Relaxed structures: P-4m2 Ga2AsP(100) [zincblende (110)] on Fm-3m CdO(100)

3 cells of Ga2AsP(100) on 6 of CdO(100), with [011] along [011]; the film is strained by +4.0% and −2.1% in the plane and −0.1% along its normal. The learned potential PET-MAD placed the film on the substrate, for up to three pairs of terminations. DFT then relaxed up to 6 Å on each side of the interface, with the rest of the substrate held and the rest of the film rigid, and the same atoms of each slab alone.

The interface (18 As, 60 Cd, 36 Ga, 60 O and 18 P atoms), relaxed in r2SCAN+rVV10:
192
Lattice="6.6548 0 0 0 9.9822 0 0 0 60.48" pbc="T T F"
Cd 1.665 1.662 7.577
Cd 4.992 1.662 7.577
O 0 3.326 7.57
O 3.327 3.326 7.57
Cd 1.665 4.989 7.577
Cd 4.992 4.989 7.577
O 0 6.654 7.57
O 3.327 6.654 7.57
Cd 1.665 8.317 7.577
Cd 4.992 8.317 7.577
O 0 9.981 7.57
O 3.327 9.981 7.57
O 1.66 1.662 9.914
O 4.987 1.662 9.914
Cd 3.325 3.325 9.901
Cd 6.652 3.325 9.901
O 1.66 4.989 9.914
O 4.987 4.989 9.914
Cd 3.325 6.652 9.901
Cd 6.652 6.652 9.901
O 1.66 8.317 9.914
O 4.987 8.317 9.914
Cd 3.325 9.98 9.901
Cd 6.652 9.98 9.901
O 0 0 12.242
O 3.327 0 12.242
Cd 1.664 1.664 12.242
Cd 4.991 1.664 12.242
O 0 3.327 12.242
O 3.327 3.327 12.242
Cd 1.664 4.991 12.242
Cd 4.991 4.991 12.242
O 0 6.655 12.242
O 3.327 6.655 12.242
Cd 1.664 8.319 12.242
Cd 4.991 8.319 12.242
Cd 0 0 14.594
Cd 3.327 0 14.594
O 1.664 1.664 14.594
O 4.991 1.664 14.594
Cd 0 3.327 14.594
Cd 3.327 3.327 14.594
O 1.664 4.991 14.594
O 4.991 4.991 14.594
Cd 0 6.655 14.594
Cd 3.327 6.655 14.594
O 1.664 8.319 14.594
O 4.991 8.319 14.594
O 0 0 16.947
O 3.327 0 16.947
Cd 1.664 1.664 16.947
Cd 4.991 1.664 16.947
O 0 3.327 16.947
O 3.327 3.327 16.947
Cd 1.664 4.991 16.947
Cd 4.991 4.991 16.947
O 0 6.655 16.947
O 3.327 6.655 16.947
Cd 1.664 8.319 16.947
Cd 4.991 8.319 16.947
Cd 0 0 19.3
Cd 3.327 0 19.3
O 1.664 1.664 19.3
O 4.991 1.664 19.3
Cd 0 3.327 19.3
Cd 3.327 3.327 19.3
O 1.664 4.991 19.3
O 4.991 4.991 19.3
Cd 0 6.655 19.3
Cd 3.327 6.655 19.3
O 1.664 8.319 19.3
O 4.991 8.319 19.3
O 0 0 21.653
O 3.327 0 21.653
Cd 1.664 1.664 21.653
Cd 4.991 1.664 21.653
O 0 3.327 21.653
O 3.327 3.327 21.653
Cd 1.664 4.991 21.653
Cd 4.991 4.991 21.653
O 0 6.655 21.653
O 3.327 6.655 21.653
Cd 1.664 8.319 21.653
Cd 4.991 8.319 21.653
Cd 0 0 24.006
Cd 3.327 0 24.006
O 1.664 1.664 24.006
O 4.991 1.664 24.006
Cd 0 3.327 24.006
Cd 3.327 3.327 24.006
O 1.664 4.991 24.006
O 4.991 4.991 24.006
Cd 0 6.655 24.006
Cd 3.327 6.655 24.006
O 1.664 8.319 24.006
O 4.991 8.319 24.006
Cd 1.601 1.65 26.313
Cd 4.964 1.646 26.336
Cd 1.699 4.995 26.289
Cd 4.973 5.028 26.317
O 3.365 6.638 26.348
Cd 1.686 8.32 26.301
Cd 4.986 8.293 26.327
O 6.598 0.001 26.4
O 3.39 3.287 26.36
O 6.517 3.369 26.444
O 0.073 6.678 26.366
O 3.279 9.963 26.366
O 1.514 1.544 28.519
O 1.819 5.011 28.467
O 4.981 8.24 28.528
Cd 3.03 3.281 28.712
Cd 0.015 3.359 28.726
Cd 0.286 6.852 28.666
Cd 3.258 9.959 28.671
Cd 6.469 0.051 28.891
Cd 3.662 6.483 29.119
O 4.598 1.9 29.16
O 1.517 8.63 29.38
O 5.615 5.316 29.536
Ga 4.668 1.828 31.138
Ga 6.517 5.2 31.223
P 2.125 6.171 31.244
Ga 2.155 8.511 31.197
P 4.39 9.489 31.222
P 0.08 2.865 31.3
As 3.346 2.888 32.996
Ga 3.198 5.353 33.147
As 5.448 6.241 33.126
As 1.031 9.555 33.09
Ga 1.105 2.03 33.189
Ga 5.417 8.699 33.16
Ga 4.425 1.997 35.012
Ga 6.623 5.302 35.049
Ga 2.183 8.624 35.035
P 6.623 2.88 35.085
P 2.151 6.199 35.09
P 4.366 9.549 35.094
Ga 1.02 2.038 37.01
As 3.285 2.885 37.012
Ga 3.238 5.366 37.01
As 5.503 6.212 37.012
Ga 5.456 8.693 37.01
As 1.066 9.54 37.012
Ga 4.425 2.001 38.966
P 6.615 2.888 38.965
Ga 6.643 5.328 38.966
P 2.179 6.216 38.965
Ga 2.207 8.655 38.966
P 4.397 9.543 38.965
Ga 1.02 2.038 40.92
As 3.285 2.885 40.921
Ga 3.238 5.366 40.92
As 5.503 6.212 40.921
Ga 5.456 8.693 40.92
As 1.066 9.54 40.921
Ga 4.425 2.001 42.876
P 6.615 2.888 42.874
Ga 6.643 5.328 42.876
P 2.179 6.216 42.874
Ga 2.207 8.655 42.876
P 4.397 9.543 42.874
Ga 1.02 2.038 44.829
As 3.285 2.885 44.831
Ga 3.238 5.366 44.829
As 5.503 6.212 44.831
Ga 5.456 8.693 44.829
As 1.066 9.54 44.831
Ga 4.425 2.001 46.785
P 6.615 2.888 46.784
Ga 6.643 5.328 46.785
P 2.179 6.216 46.784
Ga 2.207 8.655 46.785
P 4.397 9.543 46.784
Ga 1.044 2.042 48.712
Ga 3.263 5.369 48.712
Ga 5.481 8.696 48.712
As 3.32 2.878 48.764
As 5.538 6.205 48.764
As 1.101 9.533 48.764
P 6.619 2.895 50.663
P 2.183 6.222 50.663
P 4.401 9.549 50.663
Ga 4.426 2.007 50.796
Ga 6.645 5.334 50.796
Ga 2.208 8.662 50.796
Ga 1.367 1.808 52.192
Ga 3.586 5.136 52.192
Ga 5.804 8.463 52.192
As 3.436 2.814 52.913
As 5.654 6.141 52.913
As 1.217 9.469 52.913

The strained slab of P-4m2 Ga2AsP(100) [zincblende (110)] alone (18 As, 36 Ga and 18 P atoms), relaxed in r2SCAN+rVV10:
72
Lattice="6.6548 0 0 0 9.9822 0 0 0 35.84" pbc="T T F"
P 0.062 2.797 6.967
P 2.28 6.124 6.966
P 4.498 9.452 6.967
Ga 4.687 1.766 7.501
Ga 0.251 5.093 7.501
Ga 2.469 8.42 7.501
Ga 0.974 2.059 9.027
Ga 3.193 5.386 9.027
Ga 5.411 8.714 9.027
As 3.243 2.903 9.057
As 5.462 6.231 9.057
As 1.025 9.558 9.057
Ga 4.386 1.978 11.028
P 6.581 2.872 11.018
Ga 6.604 5.306 11.028
P 2.145 6.2 11.017
Ga 2.167 8.633 11.028
P 4.363 9.527 11.018
Ga 0.982 2.043 12.973
As 3.246 2.89 12.974
Ga 3.2 5.37 12.973
As 5.465 6.217 12.974
Ga 5.418 8.698 12.973
As 1.028 9.544 12.974
Ga 4.387 2.005 14.929
P 6.577 2.893 14.927
Ga 6.605 5.333 14.929
P 2.14 6.22 14.927
Ga 2.168 8.66 14.929
P 4.359 9.548 14.927
Ga 0.982 2.043 16.882
As 3.246 2.89 16.883
Ga 3.2 5.37 16.882
As 5.465 6.217 16.883
Ga 5.418 8.698 16.882
As 1.028 9.544 16.883
Ga 4.387 2.005 18.838
P 6.577 2.893 18.837
Ga 6.605 5.333 18.838
P 2.14 6.22 18.837
Ga 2.168 8.66 18.838
P 4.359 9.548 18.837
Ga 0.982 2.043 20.791
As 3.246 2.89 20.793
Ga 3.2 5.37 20.791
As 5.465 6.217 20.793
Ga 5.418 8.698 20.791
As 1.028 9.544 20.793
Ga 4.387 2.005 22.747
P 6.577 2.893 22.746
Ga 6.605 5.333 22.747
P 2.14 6.22 22.746
Ga 2.168 8.66 22.747
P 4.359 9.548 22.746
Ga 1.006 2.046 24.674
As 3.281 2.883 24.726
Ga 3.225 5.374 24.674
As 5.5 6.21 24.726
Ga 5.443 8.701 24.674
As 1.063 9.537 24.726
P 6.581 2.899 26.625
P 2.145 6.227 26.625
P 4.363 9.554 26.625
Ga 4.388 2.012 26.759
Ga 6.607 5.339 26.759
Ga 2.17 8.666 26.759
Ga 1.329 1.813 28.154
Ga 3.547 5.14 28.154
Ga 5.766 8.468 28.154
As 3.397 2.818 28.876
As 5.615 6.146 28.876
As 1.179 9.473 28.876

The interface (18 As, 60 Cd, 36 Ga, 60 O and 18 P atoms), relaxed in r2SCAN+rVV10:
192
Lattice="6.6548 0 0 0 9.9822 0 0 0 60.48" pbc="T T F"
Cd 1.665 1.662 7.593
Cd 4.992 1.662 7.593
O 0 3.326 7.586
O 3.327 3.326 7.586
Cd 1.665 4.989 7.593
Cd 4.992 4.989 7.593
O 0 6.654 7.586
O 3.327 6.654 7.586
Cd 1.665 8.317 7.593
Cd 4.992 8.317 7.593
O 0 9.981 7.586
O 3.327 9.981 7.586
O 1.66 1.662 9.929
O 4.987 1.662 9.929
Cd 3.325 3.325 9.917
Cd 6.652 3.325 9.917
O 1.66 4.989 9.929
O 4.987 4.989 9.929
Cd 3.325 6.652 9.917
Cd 6.652 6.652 9.917
O 1.66 8.317 9.929
O 4.987 8.317 9.929
Cd 3.325 9.98 9.917
Cd 6.652 9.98 9.917
O 0 0 12.257
O 3.327 0 12.257
Cd 1.664 1.664 12.257
Cd 4.991 1.664 12.257
O 0 3.327 12.257
O 3.327 3.327 12.257
Cd 1.664 4.991 12.257
Cd 4.991 4.991 12.257
O 0 6.655 12.257
O 3.327 6.655 12.257
Cd 1.664 8.319 12.257
Cd 4.991 8.319 12.257
Cd 0 0 14.61
Cd 3.327 0 14.61
O 1.664 1.664 14.61
O 4.991 1.664 14.61
Cd 0 3.327 14.61
Cd 3.327 3.327 14.61
O 1.664 4.991 14.61
O 4.991 4.991 14.61
Cd 0 6.655 14.61
Cd 3.327 6.655 14.61
O 1.664 8.319 14.61
O 4.991 8.319 14.61
O 0 0 16.963
O 3.327 0 16.963
Cd 1.664 1.664 16.963
Cd 4.991 1.664 16.963
O 0 3.327 16.963
O 3.327 3.327 16.963
Cd 1.664 4.991 16.963
Cd 4.991 4.991 16.963
O 0 6.655 16.963
O 3.327 6.655 16.963
Cd 1.664 8.319 16.963
Cd 4.991 8.319 16.963
Cd 0 0 19.316
Cd 3.327 0 19.316
O 1.664 1.664 19.316
O 4.991 1.664 19.316
Cd 0 3.327 19.316
Cd 3.327 3.327 19.316
O 1.664 4.991 19.316
O 4.991 4.991 19.316
Cd 0 6.655 19.316
Cd 3.327 6.655 19.316
O 1.664 8.319 19.316
O 4.991 8.319 19.316
O 0 0 21.668
O 3.327 0 21.668
Cd 1.664 1.664 21.668
Cd 4.991 1.664 21.668
O 0 3.327 21.668
O 3.327 3.327 21.668
Cd 1.664 4.991 21.668
Cd 4.991 4.991 21.668
O 0 6.655 21.668
O 3.327 6.655 21.668
Cd 1.664 8.319 21.668
Cd 4.991 8.319 21.668
Cd 0 0 24.021
Cd 3.327 0 24.021
O 1.664 1.664 24.021
O 4.991 1.664 24.021
Cd 0 3.327 24.021
Cd 3.327 3.327 24.021
O 1.664 4.991 24.021
O 4.991 4.991 24.021
Cd 0 6.655 24.021
Cd 3.327 6.655 24.021
O 1.664 8.319 24.021
O 4.991 8.319 24.021
Cd 1.649 1.643 26.315
Cd 4.99 1.672 26.289
Cd 1.663 4.977 26.344
Cd 4.968 4.969 26.296
Cd 1.673 8.303 26.327
Cd 4.989 8.327 26.312
O 0.038 3.293 26.414
O 3.254 3.262 26.373
O 6.648 6.726 26.444
O 3.334 6.744 26.463
O 0.05 9.919 26.477
O 3.28 9.929 26.505
O 4.95 1.623 28.484
O 4.887 4.977 28.508
O 1.707 4.967 28.63
Cd 6.627 0.075 28.739
Cd 3.291 3.305 28.688
Cd 0.005 6.508 28.692
Cd 6.533 3.403 28.801
Cd 3.323 6.588 28.785
Cd 3.527 9.962 28.805
O 1.261 1.764 29.481
O 5.298 8.312 29.509
O 2.04 8.46 29.529
Ga 1.653 1.444 31.301
As 3.937 2.221 31.257
As 6.111 5.496 31.262
Ga 5.866 7.968 31.297
As 1.493 8.904 31.283
Ga 4.009 4.543 31.823
P 0.481 2.231 33.23
Ga 2.722 7.997 33.209
P 4.889 8.911 33.233
Ga 4.952 1.348 33.27
Ga 0.484 4.648 33.275
P 2.643 5.599 33.347
Ga 1.528 1.405 35.197
As 3.801 2.239 35.219
As 6.016 5.573 35.223
Ga 5.955 8.058 35.195
As 1.573 8.903 35.176
Ga 3.761 4.717 35.259
Ga 4.926 1.345 37.167
P 0.462 2.233 37.166
Ga 0.49 4.673 37.167
P 2.68 5.561 37.166
Ga 2.708 8 37.167
P 4.899 8.888 37.166
Ga 1.521 1.383 39.121
As 3.786 2.23 39.122
Ga 3.74 4.71 39.121
As 6.005 5.557 39.122
Ga 5.958 8.038 39.121
As 1.568 8.885 39.122
Ga 4.926 1.345 41.076
P 0.462 2.233 41.075
Ga 0.49 4.673 41.076
P 2.68 5.561 41.075
Ga 2.708 8 41.076
P 4.899 8.888 41.075
Ga 1.521 1.383 43.03
As 3.786 2.23 43.031
Ga 3.74 4.71 43.03
As 6.005 5.557 43.031
Ga 5.958 8.038 43.03
As 1.568 8.885 43.031
Ga 4.926 1.345 44.986
P 0.462 2.233 44.985
Ga 0.49 4.673 44.986
P 2.68 5.561 44.985
Ga 2.708 8 44.986
P 4.899 8.888 44.985
Ga 1.521 1.383 46.939
As 3.786 2.23 46.941
Ga 3.74 4.71 46.939
As 6.005 5.557 46.941
Ga 5.958 8.038 46.939
As 1.568 8.885 46.941
Ga 4.925 1.323 48.885
P 0.469 2.214 48.892
Ga 0.488 4.65 48.885
P 2.687 5.541 48.892
Ga 2.707 7.978 48.885
P 4.906 8.868 48.892
Ga 1.524 1.399 50.887
As 3.788 2.24 50.856
Ga 3.742 4.727 50.887
As 6.006 5.567 50.856
Ga 5.961 8.054 50.887
As 1.57 8.895 50.856
Ga 5.22 1.1 52.419
Ga 0.784 4.427 52.419
Ga 3.002 7.755 52.419
P 0.599 2.132 52.949
P 2.817 5.46 52.949
P 5.036 8.787 52.949

The strained slab of P-4m2 Ga2AsP(100) [zincblende (110)] alone (18 As, 36 Ga and 18 P atoms), relaxed in r2SCAN+rVV10:
72
Lattice="6.6548 0 0 0 9.9822 0 0 0 35.84" pbc="T T F"
As 3.915 2.136 6.964
As 6.133 5.463 6.964
As 1.697 8.791 6.964
Ga 1.85 1.131 7.695
Ga 4.068 4.458 7.695
Ga 6.287 7.786 7.695
Ga 4.9 1.317 9.079
Ga 0.463 4.644 9.079
Ga 2.682 7.972 9.079
P 0.441 2.211 9.212
P 2.659 5.539 9.211
P 4.878 8.866 9.211
As 3.795 2.197 11.107
As 6.013 5.525 11.107
As 1.576 8.852 11.107
Ga 1.517 1.36 11.167
Ga 3.735 4.688 11.166
Ga 5.953 8.015 11.166
Ga 4.905 1.316 13.093
P 0.441 2.204 13.092
Ga 0.469 4.643 13.093
P 2.659 5.531 13.092
Ga 2.687 7.971 13.093
P 4.877 8.859 13.092
Ga 1.5 1.354 15.047
As 3.765 2.2 15.048
Ga 3.719 4.681 15.047
As 5.983 5.528 15.048
Ga 5.937 8.008 15.047
As 1.547 8.855 15.048
Ga 4.905 1.316 17.003
P 0.441 2.204 17.001
Ga 0.469 4.643 17.003
P 2.659 5.531 17.001
Ga 2.687 7.971 17.003
P 4.877 8.859 17.001
Ga 1.5 1.354 18.956
As 3.765 2.2 18.958
Ga 3.719 4.681 18.956
As 5.983 5.528 18.958
Ga 5.937 8.008 18.956
As 1.547 8.855 18.958
Ga 4.905 1.316 20.912
P 0.441 2.204 20.911
Ga 0.469 4.643 20.912
P 2.659 5.531 20.911
Ga 2.687 7.971 20.912
P 4.877 8.859 20.911
Ga 1.5 1.354 22.866
As 3.765 2.2 22.867
Ga 3.719 4.681 22.866
As 5.983 5.528 22.867
Ga 5.937 8.008 22.866
As 1.547 8.855 22.867
Ga 4.904 1.294 24.811
P 0.448 2.184 24.819
Ga 0.467 4.621 24.811
P 2.666 5.512 24.819
Ga 2.686 7.948 24.811
P 4.885 8.839 24.819
Ga 1.503 1.37 26.813
As 3.767 2.21 26.782
Ga 3.721 4.697 26.813
As 5.985 5.538 26.782
Ga 5.94 8.025 26.813
As 1.549 8.865 26.782
Ga 5.199 1.07 28.345
Ga 0.763 4.398 28.345
Ga 2.981 7.725 28.345
P 0.578 2.103 28.875
P 2.796 5.43 28.875
P 5.015 8.758 28.875
